Relaxed point defects in Al2SiN2C (Cmc21)

Each is one defect in a periodic cell, named by the atoms that it adds and removes. Nearby atoms may have rearranged, and its site needn't be the most stable one. Unless it was free, the lattice is the bulk crystal's, which may come from another functional.

One Al vacancy (Al23C12N24Si12, charge -2, atomic moments summing to 0.7 μB), loosely relaxed in r2SCAN:
71
Lattice="1.546 -8.0352 5.0223 1.546 -8.0352 -5.0223 9.2758 0 5.0223" pbc="T T T"
N 3.09 -8.902 -3.124
N 1.528 -6.197 -3.084
Al 3.09 -7.137 -2.508
C 3.089 -12.405 -0.692
N 3.091 -6.912 -0.656
C 1.542 -4.376 -0.703
N 4.793 -9.941 -0.648
N 7.753 -9.863 -0.566
N 6.195 -7.185 -0.567
Si 4.639 -11.553 -0.069
Al 3.09 -14.24 0.015
Al 6.154 -8.973 0.036
Al 9.282 -8.953 0.05
Al 7.733 -6.251 0.015
Al 1.516 -6.244 0.036
Al 4.668 -6.248 0.033
Si 3.098 -3.57 -0.043
C 4.641 -11.687 1.813
C 7.735 -11.684 1.82
C 3.091 -3.665 1.814
C 6.184 -3.648 1.82
N 6.203 -14.237 1.942
N 6.193 -8.903 1.942
N 9.269 -8.885 1.935
N 7.724 -6.209 1.948
N 4.643 -0.854 1.935
N 1.542 -6.204 1.957
N 4.644 -6.203 1.955
N 3.092 -8.876 2.245
Si 3.089 -12.487 2.45
Si 6.18 -12.494 2.459
Si 9.277 -12.499 2.48
Al 4.604 -9.812 2.498
Al 7.736 -9.83 2.529
Si 1.543 -4.458 2.473
Si 4.638 -4.461 2.477
Si 7.736 -4.455 2.462
Al 6.18 -1.793 2.527
Al 7.733 -15.166 2.559
Al 10.833 -9.826 2.556
Al 3.092 -7.133 2.585
Al 6.178 -7.138 2.557
Al 9.274 -7.126 2.556
Al 3.076 -1.791 2.551
C 9.267 -12.459 4.34
C 6.193 -12.415 4.326
C 4.654 -4.407 4.338
C 7.727 -4.397 4.331
N 10.668 -9.938 4.377
N 10.831 -15.21 4.456
N 4.668 -9.889 4.472
N 7.711 -9.864 4.459
N 6.182 -7.184 4.456
N 9.262 -7.172 4.455
N 3.09 -7.114 4.508
N 9.246 -1.855 4.471
Si 7.743 -11.606 4.974
Si 10.82 -11.548 4.953
Al 3.091 -8.944 4.969
Al 4.644 -6.231 5.044
Al 7.723 -6.243 5.034
Si 6.183 -3.569 4.971
Si 9.265 -3.57 4.986
Al 6.181 -8.959 5.072
Al 9.309 -8.967 5.056
C 10.817 -11.681 6.836
C 9.272 -3.662 6.838
N 9.266 -8.898 6.964
N 7.732 -6.211 6.965
Al 10.854 -9.81 7.518
Al 9.281 -7.135 7.578

One Si vacancy (Al24C12N24Si11, charge -4), relaxed in r2SCAN:
71
Lattice="1.546 -8.0352 5.0223 1.546 -8.0352 -5.0223 9.2758 0 5.0223" pbc="T T T"
N 3.08 -8.893 -3.082
N 1.547 -6.229 -3.104
Al 3.09 -7.121 -2.475
C 1.36 -4.502 -0.758
C 3.067 -12.428 -0.672
N 4.636 -9.857 -0.567
N 7.723 -9.865 -0.579
N 3.093 -7.185 -0.576
N 6.193 -7.208 -0.555
Si 4.635 -11.621 -0.063
Al 3.072 -14.255 0.014
Al 6.176 -8.964 0.044
Al 3.099 -8.948 0.035
Al 9.267 -8.95 0.045
Al 1.569 -6.188 0.009
Al 4.624 -6.199 0.011
Al 7.708 -6.223 0.009
C 4.636 -11.698 1.812
C 7.738 -11.669 1.808
C 6.181 -3.659 1.82
N 6.173 -14.271 1.907
N 3.071 -8.901 1.916
N 6.206 -8.906 1.923
N 9.271 -8.891 1.947
N 7.735 -6.204 1.949
N 4.649 -0.849 1.946
N 1.538 -6.219 1.951
N 4.643 -6.23 1.959
C 3.092 -3.662 1.967
Si 3.077 -12.498 2.52
Si 6.194 -12.506 2.516
Si 9.275 -12.479 2.479
Al 7.721 -9.842 2.537
Al 10.83 -9.84 2.508
Si 1.588 -4.437 2.454
Si 4.591 -4.445 2.459
Si 7.727 -4.445 2.478
Al 3.091 -1.848 2.457
Al 6.167 -1.812 2.513
Al 7.71 -15.145 2.571
Al 4.637 -9.856 2.593
Al 3.09 -7.132 2.561
Al 6.182 -7.14 2.57
Al 9.29 -7.104 2.583
C 6.369 -12.552 4.261
C 9.315 -12.405 4.339
C 7.696 -4.359 4.337
N 10.826 -9.857 4.44
N 4.639 -9.541 4.357
N 3.046 -7.129 4.449
C 4.653 -4.405 4.355
N 10.8 -15.21 4.451
N 7.742 -9.867 4.46
N 9.275 -7.209 4.477
N 6.238 -7.13 4.459
N 9.26 -1.813 4.457
Si 7.7 -11.651 4.959
Si 10.834 -11.606 4.983
Al 3.12 -8.946 5.046
Al 6.159 -8.949 5.049
Al 4.641 -6.253 5.02
Al 7.759 -6.207 5.033
Si 6.17 -3.581 4.983
Si 9.302 -3.602 4.959
Al 9.274 -8.967 5.073
C 10.809 -11.665 6.83
C 9.271 -3.65 6.841
N 9.27 -8.904 6.974
N 7.727 -6.199 6.976
Al 10.83 -9.838 7.556
Al 9.275 -7.12 7.574

One Si vacancy (Al24C12N24Si11, charge -3, atomic moments summing to 0.5 μB), loosely relaxed in r2SCAN:
71
Lattice="1.546 -8.0352 5.0223 1.546 -8.0352 -5.0223 9.2758 0 5.0223" pbc="T T T"
N 3.074 -8.891 -3.084
N 1.543 -6.213 -3.098
Al 3.088 -7.115 -2.477
C 3.086 -12.413 -0.696
C 1.387 -4.482 -0.715
N 4.636 -9.868 -0.583
N 7.722 -9.863 -0.579
N 3.095 -7.186 -0.578
N 6.193 -7.21 -0.563
Al 3.075 -14.251 0.011
Si 4.635 -11.614 -0.033
Al 6.176 -8.964 0.044
Al 3.1 -8.949 0.035
Al 9.267 -8.945 0.043
Al 1.563 -6.203 0.001
Al 4.631 -6.213 0.002
Al 7.707 -6.225 0.006
C 4.636 -11.695 1.831
C 7.724 -11.68 1.808
C 6.195 -3.655 1.814
N 6.175 -14.257 1.913
N 3.08 -8.906 1.919
N 6.196 -8.91 1.926
N 9.267 -8.892 1.943
N 1.536 -6.229 1.945
N 7.734 -6.206 1.944
N 4.653 -0.851 1.941
N 4.646 -6.239 1.951
C 3.091 -3.681 1.994
Si 1.529 -4.475 2.44
Si 4.649 -4.483 2.443
Si 3.084 -12.493 2.539
Si 6.188 -12.502 2.534
Si 9.266 -12.486 2.476
Al 7.719 -9.844 2.531
Al 10.82 -9.834 2.51
Si 7.736 -4.452 2.474
Al 3.091 -1.798 2.459
Al 6.176 -1.808 2.513
Al 7.715 -15.146 2.563
Al 4.637 -9.853 2.614
Al 3.09 -7.141 2.561
Al 6.189 -7.145 2.568
Al 9.286 -7.109 2.575
C 6.345 -12.533 4.3
C 9.317 -12.407 4.335
C 4.634 -4.389 4.329
C 7.694 -4.36 4.332
N 10.827 -9.857 4.442
N 4.638 -9.564 4.39
N 3.048 -7.125 4.449
N 10.805 -15.203 4.451
N 7.744 -9.868 4.457
N 9.275 -7.206 4.469
N 6.232 -7.125 4.458
N 9.256 -1.814 4.455
Si 7.711 -11.643 4.957
Si 10.837 -11.6 4.975
Al 3.112 -8.94 5.042
Al 6.165 -8.942 5.044
Al 4.638 -6.247 5.018
Al 7.759 -6.208 5.03
Si 6.168 -3.574 4.975
Si 9.291 -3.593 4.958
Al 9.274 -8.963 5.068
C 10.824 -11.677 6.83
C 9.257 -3.645 6.836
N 9.274 -8.907 6.97
N 7.729 -6.201 6.972
Al 10.832 -9.842 7.552
Al 9.269 -7.128 7.575

One interstitial N atom (Al24C12N25Si12, charge +1), loosely relaxed in r2SCAN:
73
Lattice="1.546 -8.0352 5.0223 1.546 -8.0352 -5.0223 9.2758 0 5.0223" pbc="T T T"
N 3.118 -8.859 -3.078
N 1.544 -6.21 -3.068
Al 3.101 -7.092 -2.453
C 3.107 -12.447 -0.654
C 1.541 -4.38 -0.706
C 4.632 -4.403 -0.675
N 4.64 -9.892 -0.568
N 3.083 -7.169 -0.563
N 7.736 -9.88 -0.547
N 6.166 -7.206 -0.539
Al 3.098 -14.307 0.035
Si 4.659 -11.619 -0.025
Al 3.12 -8.945 0.043
Al 9.277 -8.933 0.028
Al 4.633 -6.255 0.036
Al 7.715 -6.274 0.04
Al 1.532 -6.235 0.043
Si 3.08 -3.591 -0.041
Al 6.182 -8.976 0.068
C 4.664 -11.705 1.827
C 7.791 -11.727 1.835
C 3.026 -3.714 1.833
C 6.16 -3.665 1.829
N 3.145 -8.937 1.918
N 9.256 -8.854 1.939
N 6.193 -14.248 1.962
N 6.2 -8.932 1.963
N 1.614 -6.362 1.987
N 4.653 -6.228 1.965
N 7.719 -6.207 1.956
N 4.607 -0.937 1.951
Si 3.104 -12.507 2.45
Si 6.195 -12.52 2.486
Al 4.66 -9.868 2.538
Al 7.75 -9.854 2.532
Si 4.635 -4.493 2.487
Si 7.711 -4.472 2.452
Al 3.065 -1.847 2.53
Al 6.17 -1.825 2.534
Al 7.665 -15.263 2.589
Si 9.164 -12.73 2.574
Al 10.825 -9.614 2.6
Al 3.16 -7.207 2.584
Al 6.197 -7.15 2.576
Al 9.26 -7.089 2.578
Si 1.646 -4.699 2.576
C 4.65 -4.398 4.347
C 7.731 -4.382 4.319
N 9.279 -1.711 4.301
C 9.257 -12.448 4.369
N 10.813 -15.198 4.462
N 4.635 -9.885 4.475
N 7.728 -9.887 4.456
N 10.821 -9.864 4.477
N 3.117 -7.171 4.473
N 6.197 -7.184 4.47
N 9.274 -7.171 4.473
Si 9.273 -3.44 4.71
Si 7.708 -11.615 4.999
Si 10.821 -11.624 4.975
Si 6.198 -3.584 4.983
Al 6.183 -8.963 5.076
Al 3.099 -8.938 5.057
Al 9.249 -8.947 5.07
Al 4.659 -6.248 5.054
Al 7.739 -6.237 5.07
C 9.277 -3.184 6.54
C 10.82 -11.691 6.838
N 9.244 -8.929 6.942
N 9.271 -4.464 6.929
N 7.649 -6.356 7.012
Al 10.829 -9.798 7.444
Al 9.266 -7.188 7.595

One interstitial N atom (Al24C12N25Si12, charge +3), loosely relaxed in r2SCAN:
73
Lattice="1.546 -8.0352 5.0223 1.546 -8.0352 -5.0223 9.2758 0 5.0223" pbc="T T T"
N 3.073 -8.955 -3.076
N 1.55 -6.25 -3.071
Al 3.109 -7.147 -2.459
C 1.588 -4.427 -0.719
C 4.638 -4.41 -0.664
C 3.104 -12.452 -0.597
N 4.646 -9.898 -0.557
N 3.09 -7.191 -0.567
N 6.18 -7.203 -0.557
N 7.738 -9.892 -0.54
Al 3.099 -14.339 0.039
Si 4.673 -11.614 -0.007
Al 9.278 -8.966 0.03
Al 3.137 -8.95 0.049
Al 1.549 -6.272 0.016
Al 4.642 -6.265 0.03
Al 7.715 -6.302 0.047
Si 3.104 -3.588 -0.035
Al 6.188 -8.971 0.065
C 4.653 -11.707 1.845
C 7.745 -11.713 1.847
C 3.073 -3.684 1.843
N 3.13 -8.903 1.917
C 6.169 -3.663 1.851
N 6.189 -14.264 1.963
N 9.294 -8.95 1.95
N 6.19 -8.93 1.961
N 1.543 -6.221 1.978
N 4.645 -6.222 1.965
N 7.722 -6.246 1.959
N 4.627 -0.903 1.955
N 10.804 -11.836 2.227
Si 3.149 -12.571 2.427
Si 7.672 -4.533 2.43
Si 6.176 -12.535 2.499
Al 4.649 -9.854 2.542
Al 7.718 -9.857 2.547
Si 4.65 -4.499 2.499
Al 3.099 -1.829 2.544
Al 6.174 -1.812 2.546
Al 7.704 -15.221 2.575
Si 9.068 -12.645 2.645
Al 3.13 -7.164 2.573
Al 6.175 -7.164 2.583
Al 9.267 -7.145 2.565
Si 1.755 -4.62 2.642
Al 10.821 -9.675 2.667
C 7.699 -4.419 4.312
Si 9.285 -3.487 4.271
N 9.278 -1.732 4.279
C 9.258 -12.453 4.431
C 4.644 -4.407 4.358
N 10.815 -15.222 4.479
N 4.631 -9.896 4.478
N 7.721 -9.893 4.469
N 10.819 -9.894 4.522
N 3.105 -7.188 4.466
N 6.19 -7.192 4.48
N 9.277 -7.184 4.46
Si 7.697 -11.61 5.02
Al 3.096 -8.962 5.048
Al 7.728 -6.266 5.044
Si 6.178 -3.583 4.992
Si 10.819 -11.63 5.05
Al 6.176 -8.967 5.082
Al 9.229 -8.947 5.077
Al 4.648 -6.26 5.055
C 9.281 -3.549 6.054
C 10.821 -11.704 6.948
N 9.235 -8.885 6.946
N 7.725 -6.211 7.002
Al 10.819 -9.728 7.408
Al 9.262 -7.146 7.617

One interstitial N atom (Al24C12N25Si12, charge -1), loosely relaxed in r2SCAN:
73
Lattice="1.546 -8.0352 5.0223 1.546 -8.0352 -5.0223 9.2758 0 5.0223" pbc="T T T"
N 1.539 -6.809 -3.464
N 3.146 -8.979 -3.073
Al 3.076 -7.175 -2.466
N 1.554 -5.902 -2.271
C 3.096 -12.431 -0.707
C 4.623 -4.388 -0.686
N 4.652 -9.882 -0.563
N 7.722 -9.874 -0.564
N 6.191 -7.17 -0.577
C 1.548 -4.182 -0.573
N 3.147 -7.231 -0.542
Al 3.091 -14.334 -0.183
Al 1.548 -6.195 -0.238
Si 4.639 -11.617 -0.041
Al 3.099 -8.976 0.045
Al 6.183 -8.945 0.042
Al 4.642 -6.247 0.004
Al 7.747 -6.243 -0.008
Si 3.12 -3.514 0.007
Al 9.251 -8.915 0.056
C 7.707 -11.711 1.829
C 4.648 -11.633 1.821
C 6.194 -3.658 1.833
N 6.151 -14.255 1.932
N 3.09 -8.918 1.933
N 6.189 -8.882 1.939
N 1.546 -6.194 1.866
N 4.668 -6.201 1.925
N 7.761 -6.202 1.934
C 3.129 -3.655 1.851
N 4.654 -0.86 1.949
N 9.213 -8.973 1.954
Si 1.548 -4.47 2.43
Al 7.719 -15.154 2.549
Si 6.154 -12.512 2.47
Si 9.262 -12.498 2.478
Al 7.7 -9.868 2.532
Al 4.653 -9.793 2.534
Al 10.818 -9.829 2.513
Al 3.099 -7.122 2.458
Al 6.206 -7.112 2.549
Si 4.654 -4.475 2.481
Si 7.758 -4.459 2.469
Al 3.122 -1.821 2.538
Al 6.192 -1.801 2.529
Si 3.092 -12.254 2.601
Al 9.285 -7.168 2.558
N 10.773 -15.225 4.333
C 9.272 -12.423 4.343
N 3.134 -7.194 4.334
C 4.645 -4.397 4.343
C 7.747 -4.367 4.336
N 10.825 -9.872 4.444
N 6.189 -7.157 4.446
N 7.717 -9.889 4.464
N 4.674 -9.823 4.464
N 9.222 -7.225 4.479
N 9.25 -1.775 4.472
Si 7.724 -11.622 4.99
Si 10.831 -11.61 4.973
Al 4.621 -6.252 5.014
Al 7.731 -6.229 5.025
Si 6.184 -3.579 4.988
Si 9.256 -3.504 5.032
Al 9.271 -8.975 5.06
Al 3.101 -8.927 5.071
Al 6.206 -8.923 5.074
C 10.817 -11.63 6.839
N 9.265 -8.911 6.945
N 7.704 -6.191 6.946
C 9.252 -3.645 6.874
Al 9.265 -7.119 7.478
Al 10.802 -9.793 7.558

One interstitial N atom (Al24C12N25Si12, charge -3), loosely relaxed in r2SCAN:
73
Lattice="1.546 -8.0352 5.0223 1.546 -8.0352 -5.0223 9.2758 0 5.0223" pbc="T T T"
N 1.586 -6.225 -3.099
N 3.017 -8.894 -3.047
Al 3.138 -7.136 -2.464
Al 4.45 -9.943 -2.409
C 3.074 -12.43 -0.676
C 1.565 -4.392 -0.675
C 4.649 -4.397 -0.687
N 7.731 -9.857 -0.601
N 3.12 -7.182 -0.558
N 6.202 -7.173 -0.608
N 4.568 -9.903 -0.493
Al 3.064 -14.293 -0.013
Si 4.622 -11.627 -0.007
Al 6.17 -8.953 -0.029
Al 9.291 -8.956 -0.026
Al 1.557 -6.248 0
Al 4.67 -6.246 -0.01
Al 7.731 -6.215 -0.049
Si 3.107 -3.564 -0.03
Al 3.058 -8.948 0.1
C 7.709 -11.612 1.81
C 3.04 -3.712 1.83
C 6.174 -3.603 1.832
N 6.225 -14.251 1.925
C 4.656 -11.705 1.852
N 6.19 -8.87 1.889
N 9.254 -8.879 1.895
N 1.497 -6.245 1.933
N 4.62 -6.186 1.921
N 7.725 -6.183 1.908
N 3.186 -8.912 1.984
N 4.331 -1.023 2.116
Al 7.864 -15.255 2.436
Al 6.182 -1.634 2.423
Si 3.118 -12.54 2.484
Si 6.222 -12.511 2.467
Si 9.265 -12.348 2.53
Al 7.712 -9.786 2.506
Al 6.174 -7.104 2.525
Al 9.279 -7.11 2.525
Si 1.501 -4.511 2.476
Si 4.627 -4.437 2.466
Si 7.729 -4.448 2.488
Al 4.72 -9.827 2.56
Al 10.761 -9.784 2.566
Al 3.07 -7.134 2.553
C 4.624 -4.37 4.335
N 10.803 -15.211 4.42
C 9.278 -12.353 4.388
N 7.717 -9.905 4.39
N 6.109 -7.145 4.372
N 9.35 -7.146 4.371
C 7.736 -4.424 4.361
N 4.686 -9.859 4.492
N 10.785 -9.834 4.501
N 3.076 -7.179 4.456
N 9.344 -1.866 4.528
Si 7.727 -11.574 4.988
Si 10.816 -11.57 5.019
Al 4.635 -6.232 5.013
Si 6.196 -3.557 4.963
Si 9.279 -3.597 5.024
Al 3.137 -8.954 5.112
Al 6.301 -8.865 5.245
Al 9.155 -8.867 5.245
Al 7.729 -6.394 5.181
N 7.729 -8.03 6.254
C 10.873 -11.738 6.871
C 9.289 -3.587 6.884
N 9.576 -9.067 7.141
N 7.723 -5.926 7.102
Al 9.131 -7.232 7.458
Al 11.006 -9.937 7.647

One interstitial N atom (Al24C12N25Si12, charge -2, atomic moments summing to 0.8 μB), loosely relaxed in r2SCAN:
73
Lattice="1.546 -8.0352 5.0223 1.546 -8.0352 -5.0223 9.2758 0 5.0223" pbc="T T T"
N 3.028 -8.891 -3.053
N 1.568 -6.225 -3.075
Al 3.128 -7.131 -2.459
Al 4.464 -9.931 -2.43
C 3.083 -12.425 -0.675
C 1.556 -4.398 -0.674
C 4.646 -4.396 -0.688
N 7.738 -9.851 -0.604
N 3.105 -7.179 -0.555
N 6.203 -7.171 -0.603
N 4.587 -9.889 -0.52
Al 3.073 -14.285 0.008
Si 4.629 -11.619 -0.015
Al 9.292 -8.951 0.004
Al 6.178 -8.95 -0.013
Al 1.544 -6.251 0.02
Al 4.659 -6.244 -0.007
Al 7.732 -6.218 -0.021
Si 3.1 -3.571 -0.036
Al 3.065 -8.946 0.089
C 4.654 -11.704 1.845
C 7.72 -11.632 1.809
C 3.056 -3.697 1.826
C 6.184 -3.603 1.827
N 6.221 -14.246 1.931
N 6.196 -8.874 1.896
N 9.258 -8.877 1.915
N 4.629 -6.183 1.923
N 7.728 -6.184 1.924
N 3.189 -8.902 1.973
N 1.52 -6.227 1.951
N 4.339 -0.981 2.05
Al 6.213 -1.667 2.446
Al 7.837 -15.212 2.473
Si 3.112 -12.532 2.486
Si 6.216 -12.507 2.467
Si 9.283 -12.371 2.515
Al 4.71 -9.832 2.541
Al 7.719 -9.801 2.498
Al 6.175 -7.105 2.527
Si 1.518 -4.495 2.478
Si 4.635 -4.436 2.465
Si 7.734 -4.447 2.489
Al 10.772 -9.79 2.56
Al 3.085 -7.127 2.558
Al 9.267 -7.115 2.562
C 4.628 -4.37 4.333
N 10.81 -15.207 4.444
C 9.282 -12.371 4.375
N 7.717 -9.912 4.383
N 6.113 -7.153 4.382
N 9.3 -7.17 4.442
C 7.734 -4.419 4.359
N 4.668 -9.868 4.469
N 10.792 -9.843 4.49
N 3.078 -7.176 4.463
N 9.327 -1.857 4.509
Si 7.729 -11.588 4.98
Si 10.821 -11.579 5.012
Al 4.631 -6.23 5.017
Si 6.195 -3.56 4.964
Si 9.279 -3.591 5.016
Al 3.124 -8.953 5.103
Al 6.247 -8.908 5.152
Al 9.174 -8.922 5.209
Al 7.696 -6.363 5.162
N 7.615 -8.141 6.336
C 10.865 -11.72 6.869
C 9.296 -3.59 6.877
N 9.58 -8.994 7.088
N 7.76 -5.968 7.067
Al 9.196 -7.188 7.532
Al 10.996 -9.906 7.625

One interstitial C atom (Al24C13N24Si12, charge +2), loosely relaxed in r2SCAN:
73
Lattice="1.546 -8.0352 5.0223 1.546 -8.0352 -5.0223 9.2758 0 5.0223" pbc="T T T"
N 3.074 -8.865 -3.099
N 1.533 -6.198 -3.07
Al 3.073 -7.085 -2.463
Al 4.636 -9.585 -2.439
C 1.542 -4.372 -0.709
C 3.05 -12.43 -0.616
N 4.635 -9.866 -0.577
N 7.737 -9.872 -0.574
N 3.091 -7.159 -0.569
N 6.183 -7.164 -0.581
Si 3.094 -3.452 -0.428
Al 3.078 -14.303 0.04
Si 4.635 -11.61 -0.031
Al 3.061 -8.933 0.034
Al 6.213 -8.936 0.027
Al 1.539 -6.235 0.002
Al 4.641 -6.238 -0.003
Al 7.731 -6.238 0.02
Al 9.277 -8.948 0.052
C 3.108 -3.215 1.411
C 4.635 -11.677 1.827
C 7.74 -11.679 1.831
C 6.174 -3.675 1.831
N 6.183 -14.239 1.949
N 3.064 -8.887 1.908
N 6.219 -8.907 1.9
N 9.281 -8.905 1.948
N 1.5 -6.264 1.949
N 4.674 -6.269 1.946
N 4.655 -0.836 1.924
N 7.739 -6.203 1.951
C 3.084 -4.146 2.254
Si 3.068 -12.498 2.438
Si 6.2 -12.5 2.435
Al 4.638 -9.769 2.405
Si 9.258 -12.5 2.482
Al 7.741 -9.837 2.528
Al 10.816 -9.832 2.528
Si 7.751 -4.47 2.483
Al 6.181 -1.815 2.525
Al 7.745 -15.125 2.553
Al 6.234 -7.173 2.554
Al 3.083 -7.141 2.561
Al 9.274 -7.133 2.563
Si 4.856 -4.651 2.611
Si 1.318 -4.647 2.616
C 6.189 -12.411 4.309
C 9.267 -12.421 4.343
N 4.638 -9.755 4.289
C 7.742 -4.381 4.343
N 6.195 -7.158 4.447
C 4.673 -4.395 4.402
N 10.814 -15.215 4.456
N 7.724 -9.871 4.465
N 10.812 -9.865 4.451
N 9.277 -7.167 4.457
N 3.085 -7.147 4.45
N 9.281 -1.83 4.467
Si 7.727 -11.607 4.977
Si 10.782 -11.583 5.01
Al 3.089 -8.924 5.029
Al 6.19 -8.928 5.032
Al 7.739 -6.232 5.039
Si 6.223 -3.553 5.007
Si 9.281 -3.565 4.979
Al 9.268 -8.942 5.065
Al 4.643 -6.267 5.056
C 10.809 -11.671 6.855
C 9.283 -3.661 6.856
N 9.259 -8.933 6.961
N 7.737 -6.196 6.97
Al 10.815 -9.83 7.551
Al 9.23 -7.188 7.584

One interstitial C atom (Al24C13N24Si12, charge +4), loosely relaxed in r2SCAN:
73
Lattice="1.546 -8.0352 5.0223 1.546 -8.0352 -5.0223 9.2758 0 5.0223" pbc="T T T"
N 3.07 -8.964 -3.081
N 1.53 -6.25 -3.06
Al 3.1 -7.17 -2.467
C 3.092 -12.434 -0.626
N 3.082 -7.167 -0.58
C 4.591 -4.408 -0.629
N 4.665 -9.903 -0.546
N 7.765 -9.897 -0.542
N 6.177 -7.198 -0.533
C 1.337 -4.353 -0.5
Al 3.096 -14.314 0.009
Si 4.668 -11.619 -0.003
Al 3.149 -8.945 -0.009
Al 9.271 -8.94 0.039
Al 7.715 -6.28 0.023
Al 6.197 -8.969 0.074
Al 1.539 -6.364 0.07
Al 4.637 -6.262 0.05
Si 3.087 -3.555 0.053
C 4.624 -11.72 1.894
C 7.713 -11.718 1.891
N 9.295 -8.973 1.941
N 3.176 -8.85 1.87
C 3.101 -3.687 1.888
C 6.204 -3.672 1.895
N 6.174 -14.268 1.985
N 6.196 -8.934 1.97
N 1.563 -6.253 1.985
N 4.669 -6.206 1.98
N 7.746 -6.248 1.978
N 4.622 -0.901 1.965
Si 3.135 -12.611 2.403
Si 7.688 -4.572 2.406
Si 9.193 -12.57 2.544
Si 6.172 -12.547 2.532
Al 10.824 -9.869 2.519
Al 4.65 -9.844 2.541
Si 1.618 -4.539 2.541
Si 4.656 -4.495 2.53
Al 6.171 -1.799 2.545
Al 7.698 -15.21 2.596
Al 7.715 -9.868 2.552
Al 6.174 -7.171 2.583
Al 9.28 -7.195 2.562
Al 3.152 -7.115 2.588
Al 3.1 -1.831 2.551
Si 9.279 -3.27 3.785
N 9.279 -1.647 4.22
C 9.276 -12.433 4.401
N 9.272 -7.197 4.447
C 4.69 -4.401 4.392
N 10.811 -15.209 4.48
N 4.604 -9.899 4.478
N 7.699 -9.906 4.477
N 10.824 -9.89 4.468
N 3.115 -7.165 4.481
N 6.192 -7.187 4.478
C 7.939 -4.352 4.524
Si 7.701 -11.621 5.022
Si 10.824 -11.6 4.979
Al 9.223 -8.971 5.018
Al 6.165 -8.973 5.094
Al 3.102 -8.932 5.062
Al 7.731 -6.363 5.101
Al 4.656 -6.251 5.083
Si 6.189 -3.55 5.08
C 9.271 -4.25 5.424
C 9.273 -3.875 6.775
N 9.199 -8.847 6.894
C 10.824 -11.645 6.967
N 7.692 -6.233 7.006
Al 10.826 -9.502 7.308
Al 9.242 -7.114 7.616

One interstitial C atom (Al24C13N24Si12, charge -2), loosely relaxed in r2SCAN:
73
Lattice="1.546 -8.0352 5.0223 1.546 -8.0352 -5.0223 9.2758 0 5.0223" pbc="T T T"
N 1.539 -6.879 -3.569
N 3.155 -8.979 -3.052
Al 3.071 -7.16 -2.455
C 1.55 -5.977 -2.358
C 3.098 -12.421 -0.705
C 4.621 -4.389 -0.684
N 4.662 -9.884 -0.562
N 6.195 -7.167 -0.575
C 1.546 -4.177 -0.578
N 7.728 -9.864 -0.548
N 3.185 -7.256 -0.496
Al 1.548 -6.215 -0.36
Al 3.092 -14.348 -0.229
Si 4.644 -11.615 -0.031
Al 4.647 -6.247 0.011
Al 7.754 -6.241 -0.01
Si 3.111 -3.515 0.008
Al 3.107 -8.99 0.058
Al 6.182 -8.939 0.051
Al 9.262 -8.883 0.082
C 7.704 -11.707 1.834
C 4.661 -11.603 1.822
C 6.195 -3.653 1.838
N 6.166 -14.258 1.924
N 3.088 -8.927 1.941
N 6.185 -8.87 1.948
N 1.545 -6.189 1.887
N 4.677 -6.19 1.926
N 7.749 -6.201 1.927
C 3.131 -3.652 1.853
N 9.203 -8.974 1.98
N 4.661 -0.857 1.956
Al 3.101 -7.119 2.426
Si 1.549 -4.473 2.431
Si 6.141 -12.515 2.469
Si 9.258 -12.492 2.481
Al 7.691 -9.867 2.542
Al 4.648 -9.788 2.55
Al 10.818 -9.82 2.519
Si 4.657 -4.471 2.483
Si 7.77 -4.458 2.468
Al 3.128 -1.821 2.546
Al 6.199 -1.798 2.544
Al 7.721 -15.148 2.553
Si 3.092 -12.283 2.583
Al 6.207 -7.103 2.553
Al 9.293 -7.15 2.571
N 10.751 -15.224 4.296
C 9.271 -12.419 4.345
N 3.156 -7.194 4.295
C 4.649 -4.393 4.345
C 7.749 -4.362 4.338
N 10.825 -9.869 4.445
N 6.186 -7.152 4.448
N 7.708 -9.895 4.472
N 4.671 -9.816 4.48
N 9.181 -7.25 4.524
N 9.249 -1.763 4.491
Si 7.72 -11.624 4.994
Si 10.831 -11.604 4.983
Al 4.616 -6.251 5.011
Al 7.726 -6.225 5.033
Si 6.187 -3.573 4.994
Si 9.264 -3.502 5.036
Al 9.266 -8.987 5.075
Al 3.093 -8.898 5.092
Al 6.206 -8.917 5.081
C 10.804 -11.6 6.838
N 7.695 -6.179 6.947
C 9.252 -3.639 6.879
N 9.265 -8.916 6.955
Al 9.261 -7.115 7.45
Al 10.802 -9.79 7.576
